Relaxed structures: P-4m2 InGaSb2(001) [zincblende (100)] on Pnma YCuS2(100)

6 cells of InGaSb2(001) on 5 of YCuS2(100), with [1-10] along [001]; the film is strained by +4.2% and −0.9% in the plane and −1.6% along its normal. The learned potential PET-MAD placed the film on the substrate, for up to three pairs of terminations. DFT then relaxed up to 6 Å on each side of the interface, with the rest of the substrate held and the rest of the film rigid, and the same atoms of each slab alone.

The interface (30 Cu, 24 Ga, 24 In, 60 S, 48 Sb and 30 Y atoms), relaxed in r2SCAN+rVV10:
216
Lattice="0 6.2292 0 -19.6504 0 0 0 0 57.6" pbc="T T F"
S -16.7 4.713 7.008
S -12.77 4.713 7.008
S -8.839 4.713 7.008
S -4.909 4.713 7.008
S -0.979 4.713 7.008
Y -18.665 6.043 8.064
Y -14.735 6.043 8.064
Y -10.805 6.043 8.064
Y -6.875 6.043 8.064
Y -2.945 6.043 8.064
Cu -16.69 3.857 9.112
Cu -12.76 3.857 9.112
Cu -8.83 3.857 9.112
Cu -4.9 3.857 9.112
Cu -0.97 3.857 9.112
S -16.703 1.51 9.215
S -12.773 1.51 9.215
S -8.843 1.51 9.215
S -4.913 1.51 9.215
S -0.983 1.51 9.215
Cu -18.667 2.311 10.339
Cu -14.737 2.311 10.339
Cu -10.807 2.311 10.339
Cu -6.877 2.311 10.339
Cu -2.947 2.311 10.339
S -18.666 4.642 10.325
S -14.735 4.642 10.325
S -10.805 4.642 10.325
S -6.875 4.642 10.325
S -2.945 4.642 10.325
Y -16.702 6.207 11.548
Y -12.772 6.207 11.548
Y -8.842 6.207 11.548
Y -4.912 6.207 11.548
Y -0.982 6.207 11.548
S -18.668 1.491 12.481
S -14.738 1.491 12.481
S -10.808 1.491 12.481
S -6.878 1.491 12.481
S -2.948 1.491 12.481
S -16.703 4.606 13.712
S -12.773 4.606 13.712
S -8.843 4.606 13.712
S -4.913 4.606 13.712
S -0.983 4.606 13.712
Y -18.668 3.086 14.652
Y -14.738 3.086 14.652
Y -10.808 3.086 14.652
Y -6.878 3.086 14.652
Y -2.948 3.086 14.652
Cu -16.703 5.463 15.828
Cu -12.773 5.463 15.828
Cu -8.843 5.463 15.828
Cu -4.913 5.463 15.828
Cu -0.983 5.463 15.828
S -16.703 1.57 15.932
S -12.773 1.57 15.932
S -8.843 1.57 15.932
S -4.913 1.57 15.932
S -0.983 1.57 15.932
S -18.668 4.659 16.959
S -14.738 4.659 16.959
S -10.808 4.659 16.959
S -6.878 4.659 16.959
S -2.948 4.659 16.959
Cu -18.668 0.766 17.064
Cu -14.738 0.766 17.064
Cu -10.808 0.766 17.064
Cu -6.878 0.766 17.064
Cu -2.948 0.766 17.064
Y -16.703 3.143 18.239
Y -12.773 3.143 18.239
Y -8.843 3.143 18.239
Y -4.913 3.143 18.239
Y -0.983 3.143 18.239
S -18.668 1.623 19.18
S -14.738 1.623 19.18
S -10.808 1.623 19.18
S -6.878 1.623 19.18
S -2.948 1.623 19.18
S -16.703 4.738 20.41
S -12.773 4.738 20.41
S -8.843 4.738 20.41
S -4.913 4.738 20.41
S -0.983 4.738 20.41
Y -18.68 0.024 21.326
Y -6.891 0.029 21.323
Y -2.935 0.025 21.34
Y -14.71 0.037 21.351
Y -10.819 0.035 21.397
S -16.732 1.596 22.462
S -4.901 1.592 22.456
Cu -16.78 3.944 22.533
Cu -12.713 3.856 22.524
Cu -0.965 3.912 22.534
Cu -4.92 3.959 22.541
S -8.861 1.582 22.603
S -0.969 1.563 22.614
Cu -8.862 3.932 22.551
S -12.76 1.508 22.738
Cu -14.815 2.512 23.395
Cu -6.837 2.411 23.49
Cu -2.992 2.485 23.451
Cu -18.645 2.374 23.659
Cu -10.795 2.445 23.703
S -18.685 4.729 23.694
S -14.707 4.796 23.709
S -6.881 4.759 23.68
S -2.912 4.783 23.701
S -10.799 4.77 23.768
Y -16.723 0.127 24.77
Y -4.934 0.125 24.806
Y -0.888 0.131 25.046
Y -8.693 0.174 24.998
Y -12.802 6.148 25.307
S -14.781 1.786 25.528
S -2.979 1.68 25.573
S -6.732 1.784 25.636
S -10.808 1.532 25.827
S -18.55 1.619 25.789
Ga -15.643 2.215 27.692
Ga -9.685 2.228 27.826
Ga -2.858 2.306 27.821
Sb -17.47 4.052 28.027
Sb -4.629 4.163 28.106
Sb -11.253 4.234 28.213
Sb -7.866 0.449 28.326
Sb -1.072 0.507 28.367
Sb -13.987 0.357 28.455
In -6.16 2.311 29.782
In -19.085 2.364 29.821
In -12.619 2.357 29.942
In -15.962 5.319 30.065
In -2.922 5.377 30.065
In -9.531 5.39 30.166
Sb -17.57 0.778 31.632
Sb -4.54 0.811 31.628
Sb -7.751 3.8 31.632
Sb -1.165 3.806 31.61
Sb -11.082 0.816 31.731
Sb -14.286 3.805 31.692
Ga -15.943 2.295 33.112
Ga -9.393 2.295 33.112
Ga -2.842 2.295 33.112
Ga -19.218 5.409 33.112
Ga -12.668 5.409 33.112
Ga -6.117 5.409 33.112
Sb -14.305 0.737 34.576
Sb -7.755 0.737 34.576
Sb -1.205 0.737 34.576
Sb -17.58 3.852 34.576
Sb -11.03 3.852 34.576
Sb -4.48 3.852 34.576
In -19.218 2.295 36.257
In -12.668 2.295 36.257
In -6.117 2.295 36.257
In -15.943 5.409 36.257
In -9.393 5.409 36.257
In -2.842 5.409 36.257
Sb -17.58 0.737 37.938
Sb -11.03 0.737 37.938
Sb -4.48 0.737 37.938
Sb -14.305 3.852 37.938
Sb -7.755 3.852 37.938
Sb -1.205 3.852 37.938
Ga -15.943 2.295 39.401
Ga -9.393 2.295 39.401
Ga -2.842 2.295 39.401
Ga -19.218 5.409 39.401
Ga -12.668 5.409 39.401
Ga -6.117 5.409 39.401
Sb -14.305 0.737 40.865
Sb -7.755 0.737 40.865
Sb -1.205 0.737 40.865
Sb -17.58 3.852 40.865
Sb -11.03 3.852 40.865
Sb -4.48 3.852 40.865
In -19.218 2.295 42.545
In -12.668 2.295 42.545
In -6.117 2.295 42.545
In -15.943 5.409 42.545
In -9.393 5.409 42.545
In -2.842 5.409 42.545
Sb -17.58 0.737 44.226
Sb -11.03 0.737 44.226
Sb -4.48 0.737 44.226
Sb -14.305 3.852 44.226
Sb -7.755 3.852 44.226
Sb -1.205 3.852 44.226
Ga -15.943 2.295 45.69
Ga -9.393 2.295 45.69
Ga -2.842 2.295 45.69
Ga -19.218 5.409 45.69
Ga -12.668 5.409 45.69
Ga -6.117 5.409 45.69
Sb -14.304 0.734 47.136
Sb -7.754 0.734 47.136
Sb -1.204 0.734 47.136
Sb -17.572 3.865 47.135
Sb -11.021 3.865 47.135
Sb -4.471 3.865 47.135
In -19.213 2.301 48.821
In -12.663 2.301 48.821
In -6.113 2.301 48.821
In -15.937 5.413 48.848
In -9.387 5.413 48.848
In -2.837 5.413 48.848
Sb -17.408 0.933 50.59
Sb -10.858 0.933 50.59
Sb -4.308 0.933 50.59
Sb -14.463 3.673 50.592
Sb -7.913 3.673 50.592
Sb -1.363 3.673 50.592
Ga -19.207 5.413 50.604
Ga -12.656 5.413 50.604
Ga -6.106 5.413 50.604

The strained slab of P-4m2 InGaSb2(001) [zincblende (100)] alone (24 Ga, 24 In and 48 Sb atoms), relaxed in r2SCAN+rVV10:
96
Lattice="0 6.2292 0 -19.6504 0 0 0 0 35.84" pbc="T T F"
Sb -14.113 0.542 6.697
Sb -7.563 0.542 6.699
Sb -1.01 0.54 6.697
Ga -15.921 2.285 6.715
Ga -9.371 2.285 6.716
Ga -2.818 2.282 6.715
Sb -17.728 4.029 6.697
Sb -11.178 4.028 6.699
Sb -4.626 4.026 6.698
In -19.195 2.285 8.472
In -12.647 2.285 8.473
In -6.095 2.284 8.473
In -15.921 5.4 8.493
In -9.37 5.4 8.494
In -2.819 5.399 8.493
Sb -17.563 0.731 10.176
Sb -11.013 0.732 10.176
Sb -4.461 0.73 10.176
Sb -14.278 3.841 10.176
Sb -7.727 3.84 10.176
Sb -1.177 3.839 10.176
Ga -15.918 2.284 11.629
Ga -9.368 2.284 11.629
Ga -2.818 2.284 11.629
Ga -19.194 5.398 11.629
Ga -12.643 5.398 11.629
Ga -6.093 5.398 11.629
Sb -14.281 0.726 13.092
Sb -7.731 0.726 13.092
Sb -1.181 0.726 13.092
Sb -17.556 3.841 13.092
Sb -11.006 3.841 13.092
Sb -4.456 3.841 13.092
In -19.194 2.284 14.773
In -12.643 2.284 14.773
In -6.093 2.284 14.773
In -15.918 5.398 14.773
In -9.368 5.398 14.773
In -2.818 5.398 14.773
Sb -17.556 0.726 16.454
Sb -11.006 0.726 16.454
Sb -4.456 0.726 16.454
Sb -14.281 3.841 16.454
Sb -7.731 3.841 16.454
Sb -1.181 3.841 16.454
Ga -15.918 2.284 17.917
Ga -9.368 2.284 17.917
Ga -2.818 2.284 17.917
Ga -19.194 5.398 17.917
Ga -12.643 5.398 17.917
Ga -6.093 5.398 17.917
Sb -14.281 0.726 19.381
Sb -7.731 0.726 19.381
Sb -1.181 0.726 19.381
Sb -17.556 3.841 19.381
Sb -11.006 3.841 19.381
Sb -4.456 3.841 19.381
In -19.194 2.284 21.062
In -12.643 2.284 21.062
In -6.093 2.284 21.062
In -15.918 5.398 21.062
In -9.368 5.398 21.062
In -2.818 5.398 21.062
Sb -17.556 0.726 22.743
Sb -11.006 0.726 22.743
Sb -4.456 0.726 22.743
Sb -14.281 3.841 22.743
Sb -7.731 3.841 22.743
Sb -1.181 3.841 22.743
Ga -15.918 2.284 24.206
Ga -9.368 2.284 24.206
Ga -2.818 2.284 24.206
Ga -19.194 5.398 24.206
Ga -12.643 5.398 24.206
Ga -6.093 5.398 24.206
Sb -14.28 0.724 25.652
Sb -7.729 0.724 25.652
Sb -1.179 0.724 25.652
Sb -17.547 3.854 25.651
Sb -10.997 3.854 25.651
Sb -4.447 3.854 25.651
In -19.189 2.29 27.337
In -12.639 2.29 27.337
In -6.089 2.29 27.337
In -15.913 5.402 27.364
In -9.363 5.402 27.364
In -2.813 5.402 27.364
Sb -17.384 0.923 29.106
Sb -10.833 0.923 29.106
Sb -4.283 0.923 29.106
Sb -14.439 3.662 29.108
Sb -7.889 3.662 29.108
Sb -1.339 3.662 29.108
Ga -19.182 5.402 29.12
Ga -12.632 5.402 29.12
Ga -6.082 5.402 29.12

The interface (30 Cu, 24 Ga, 24 In, 60 S, 48 Sb and 30 Y atoms), relaxed in r2SCAN+rVV10:
216
Lattice="0 6.2292 0 -19.6504 0 0 0 0 57.6" pbc="T T F"
S -16.7 4.713 7.082
S -12.77 4.713 7.082
S -8.839 4.713 7.082
S -4.909 4.713 7.082
S -0.979 4.713 7.082
Y -18.665 6.043 8.138
Y -14.735 6.043 8.138
Y -10.805 6.043 8.138
Y -6.875 6.043 8.138
Y -2.945 6.043 8.138
Cu -16.69 3.857 9.186
Cu -12.76 3.857 9.186
Cu -8.83 3.857 9.186
Cu -4.9 3.857 9.186
Cu -0.97 3.857 9.186
S -16.703 1.51 9.29
S -12.773 1.51 9.29
S -8.843 1.51 9.29
S -4.913 1.51 9.29
S -0.983 1.51 9.29
Cu -18.667 2.311 10.413
Cu -14.737 2.311 10.413
Cu -10.807 2.311 10.413
Cu -6.877 2.311 10.413
Cu -2.947 2.311 10.413
S -18.666 4.642 10.399
S -14.735 4.642 10.399
S -10.805 4.642 10.399
S -6.875 4.642 10.399
S -2.945 4.642 10.399
Y -16.702 6.207 11.623
Y -12.772 6.207 11.623
Y -8.842 6.207 11.623
Y -4.912 6.207 11.623
Y -0.982 6.207 11.623
S -18.668 1.491 12.555
S -14.738 1.491 12.555
S -10.808 1.491 12.555
S -6.878 1.491 12.555
S -2.948 1.491 12.555
S -16.703 4.606 13.786
S -12.773 4.606 13.786
S -8.843 4.606 13.786
S -4.913 4.606 13.786
S -0.983 4.606 13.786
Y -18.668 3.086 14.727
Y -14.738 3.086 14.727
Y -10.808 3.086 14.727
Y -6.878 3.086 14.727
Y -2.948 3.086 14.727
Cu -16.703 5.463 15.902
Cu -12.773 5.463 15.902
Cu -8.843 5.463 15.902
Cu -4.913 5.463 15.902
Cu -0.983 5.463 15.902
S -16.703 1.57 16.006
S -12.773 1.57 16.006
S -8.843 1.57 16.006
S -4.913 1.57 16.006
S -0.983 1.57 16.006
S -18.668 4.659 17.034
S -14.738 4.659 17.034
S -10.808 4.659 17.034
S -6.878 4.659 17.034
S -2.948 4.659 17.034
Cu -18.668 0.766 17.138
Cu -14.738 0.766 17.138
Cu -10.808 0.766 17.138
Cu -6.878 0.766 17.138
Cu -2.948 0.766 17.138
Y -16.703 3.143 18.313
Y -12.773 3.143 18.313
Y -8.843 3.143 18.313
Y -4.913 3.143 18.313
Y -0.983 3.143 18.313
S -18.668 1.623 19.254
S -14.738 1.623 19.254
S -10.808 1.623 19.254
S -6.878 1.623 19.254
S -2.948 1.623 19.254
S -16.703 4.738 20.485
S -12.773 4.738 20.485
S -8.843 4.738 20.485
S -4.913 4.738 20.485
S -0.983 4.738 20.485
Y -18.654 0.03 21.392
Y -14.731 0.031 21.447
Y -10.82 0.031 21.411
Y -6.866 0.032 21.434
Y -2.968 0.028 21.416
S -8.859 1.601 22.536
S -1.022 1.614 22.549
Cu -16.663 3.925 22.618
Cu -12.782 3.939 22.626
Cu -4.889 3.895 22.61
Cu -8.892 3.963 22.62
Cu -1.027 3.96 22.628
S -16.689 1.556 22.656
S -12.778 1.592 22.684
S -4.879 1.546 22.753
Cu -18.688 2.447 23.487
Cu -6.944 2.498 23.492
Cu -10.772 2.416 23.661
Cu -14.754 2.464 23.686
S -18.665 4.774 23.747
Cu -2.923 2.414 23.804
S -14.733 4.792 23.819
S -10.836 4.771 23.776
S -6.838 4.794 23.795
S -2.958 4.758 23.792
Y -0.949 0.172 24.83
Y -8.871 0.14 24.898
Y -16.771 0.084 25.092
Y -12.671 0.234 25.111
Y -4.861 0.104 25.238
S -6.916 1.725 25.612
S -18.705 1.831 25.634
S -14.814 1.612 25.801
S -10.672 1.749 25.809
S -2.825 1.604 25.939
In -0.827 2.389 27.744
In -7.279 2.495 28.048
In -13.99 2.528 28.1
Sb -9.209 4.417 28.286
Sb -2.609 4.404 28.404
Sb -15.915 4.454 28.366
Sb -12.167 0.532 28.525
Sb -5.4 0.561 28.579
Sb -18.68 0.511 28.696
Ga -17.288 2.526 29.93
Ga -10.668 2.507 29.869
Ga -4.008 2.518 29.93
Ga -7.408 5.576 30.02
Ga -14.086 5.638 30.064
Ga -0.904 5.571 30.165
Sb -9.036 0.975 31.445
Sb -12.351 4.022 31.432
Sb -15.649 1.02 31.498
Sb -2.498 0.975 31.526
Sb -18.876 4.001 31.518
Sb -5.747 3.986 31.453
In -13.951 2.479 33.152
In -7.401 2.479 33.152
In -0.851 2.479 33.152
In -17.226 5.593 33.152
In -10.676 5.593 33.152
In -4.126 5.593 33.152
Sb -18.864 0.921 34.833
Sb -12.314 0.921 34.833
Sb -5.764 0.921 34.833
Sb -15.589 4.036 34.833
Sb -9.039 4.036 34.833
Sb -2.489 4.036 34.833
Ga -17.226 2.479 36.297
Ga -10.676 2.479 36.297
Ga -4.126 2.479 36.297
Ga -13.951 5.593 36.297
Ga -7.401 5.593 36.297
Ga -0.851 5.593 36.297
Sb -15.589 0.921 37.76
Sb -9.039 0.921 37.76
Sb -2.489 0.921 37.76
Sb -18.864 4.036 37.76
Sb -12.314 4.036 37.76
Sb -5.764 4.036 37.76
In -13.951 2.479 39.441
In -7.401 2.479 39.441
In -0.851 2.479 39.441
In -17.226 5.593 39.441
In -10.676 5.593 39.441
In -4.126 5.593 39.441
Sb -18.864 0.921 41.122
Sb -12.314 0.921 41.122
Sb -5.764 0.921 41.122
Sb -15.589 4.036 41.122
Sb -9.039 4.036 41.122
Sb -2.489 4.036 41.122
Ga -17.226 2.479 42.585
Ga -10.676 2.479 42.585
Ga -4.126 2.479 42.585
Ga -13.951 5.593 42.585
Ga -7.401 5.593 42.585
Ga -0.851 5.593 42.585
Sb -15.589 0.921 44.049
Sb -9.039 0.921 44.049
Sb -2.489 0.921 44.049
Sb -18.864 4.036 44.049
Sb -12.314 4.036 44.049
Sb -5.764 4.036 44.049
In -13.951 2.479 45.73
In -7.401 2.479 45.73
In -0.851 2.479 45.73
In -17.226 5.593 45.73
In -10.676 5.593 45.73
In -4.126 5.593 45.73
Sb -18.85 0.906 47.4
Sb -12.3 0.906 47.4
Sb -5.75 0.906 47.4
Sb -15.598 4.057 47.4
Sb -9.047 4.057 47.4
Sb -2.497 4.057 47.4
Ga -17.224 2.482 48.897
Ga -10.674 2.482 48.897
Ga -4.123 2.482 48.897
Ga -13.948 5.594 48.913
Ga -7.398 5.594 48.913
Ga -0.848 5.594 48.913
Sb -15.288 1.234 50.432
Sb -8.738 1.234 50.432
Sb -2.188 1.234 50.432
Sb -19.149 3.736 50.432
Sb -12.599 3.736 50.432
Sb -6.049 3.736 50.432
In -17.22 5.601 50.545
In -10.67 5.601 50.545
In -4.12 5.601 50.545

The strained slab of P-4m2 InGaSb2(001) [zincblende (100)] alone (24 Ga, 24 In and 48 Sb atoms), relaxed in r2SCAN+rVV10:
96
Lattice="0 6.2292 0 -19.6504 0 0 0 0 35.84" pbc="T T F"
In -13.972 2.542 6.648
In -7.421 2.544 6.644
In -0.874 2.541 6.645
Sb -18.597 0.678 6.904
Sb -12.045 0.68 6.906
Sb -5.495 0.68 6.902
Sb -15.899 4.406 6.907
Sb -9.348 4.407 6.903
Sb -2.8 4.405 6.904
Ga -17.25 2.542 8.452
Ga -10.697 2.545 8.451
Ga -4.149 2.543 8.451
Ga -13.972 5.658 8.469
Ga -7.422 5.659 8.467
Ga -0.873 5.657 8.467
Sb -15.605 0.999 9.955
Sb -9.055 0.998 9.955
Sb -2.505 0.999 9.955
Sb -18.889 4.09 9.956
Sb -12.339 4.09 9.955
Sb -5.789 4.091 9.955
In -13.972 2.545 11.625
In -7.422 2.545 11.625
In -0.872 2.545 11.625
In -17.247 5.66 11.625
In -10.697 5.66 11.625
In -4.147 5.66 11.625
Sb -18.884 0.988 13.306
Sb -12.334 0.988 13.306
Sb -5.784 0.988 13.306
Sb -15.609 4.103 13.306
Sb -9.059 4.103 13.306
Sb -2.509 4.103 13.306
Ga -17.247 2.545 14.769
Ga -10.697 2.545 14.769
Ga -4.147 2.545 14.769
Ga -13.972 5.66 14.769
Ga -7.422 5.66 14.769
Ga -0.872 5.66 14.769
Sb -15.609 0.988 16.233
Sb -9.059 0.988 16.233
Sb -2.509 0.988 16.233
Sb -18.884 4.103 16.233
Sb -12.334 4.103 16.233
Sb -5.784 4.103 16.233
In -13.972 2.545 17.913
In -7.422 2.545 17.913
In -0.872 2.545 17.913
In -17.247 5.66 17.913
In -10.697 5.66 17.913
In -4.147 5.66 17.913
Sb -18.884 0.988 19.594
Sb -12.334 0.988 19.594
Sb -5.784 0.988 19.594
Sb -15.609 4.103 19.594
Sb -9.059 4.103 19.594
Sb -2.509 4.103 19.594
Ga -17.247 2.545 21.058
Ga -10.697 2.545 21.058
Ga -4.147 2.545 21.058
Ga -13.972 5.66 21.058
Ga -7.422 5.66 21.058
Ga -0.872 5.66 21.058
Sb -15.609 0.988 22.521
Sb -9.059 0.988 22.521
Sb -2.509 0.988 22.521
Sb -18.884 4.103 22.521
Sb -12.334 4.103 22.521
Sb -5.784 4.103 22.521
In -13.972 2.545 24.202
In -7.422 2.545 24.202
In -0.872 2.545 24.202
In -17.247 5.66 24.202
In -10.697 5.66 24.202
In -4.147 5.66 24.202
Sb -18.87 0.973 25.873
Sb -12.32 0.973 25.873
Sb -5.77 0.973 25.873
Sb -15.618 4.124 25.872
Sb -9.068 4.124 25.872
Sb -2.518 4.124 25.872
Ga -17.244 2.548 27.369
Ga -10.694 2.548 27.369
Ga -4.144 2.548 27.369
Ga -13.969 5.661 27.385
Ga -7.419 5.661 27.385
Ga -0.869 5.661 27.385
Sb -15.309 1.3 28.904
Sb -8.759 1.3 28.904
Sb -2.208 1.3 28.904
Sb -19.17 3.802 28.904
Sb -12.62 3.802 28.904
Sb -6.07 3.802 28.904
In -17.241 5.667 29.018
In -10.691 5.667 29.018
In -4.141 5.667 29.018
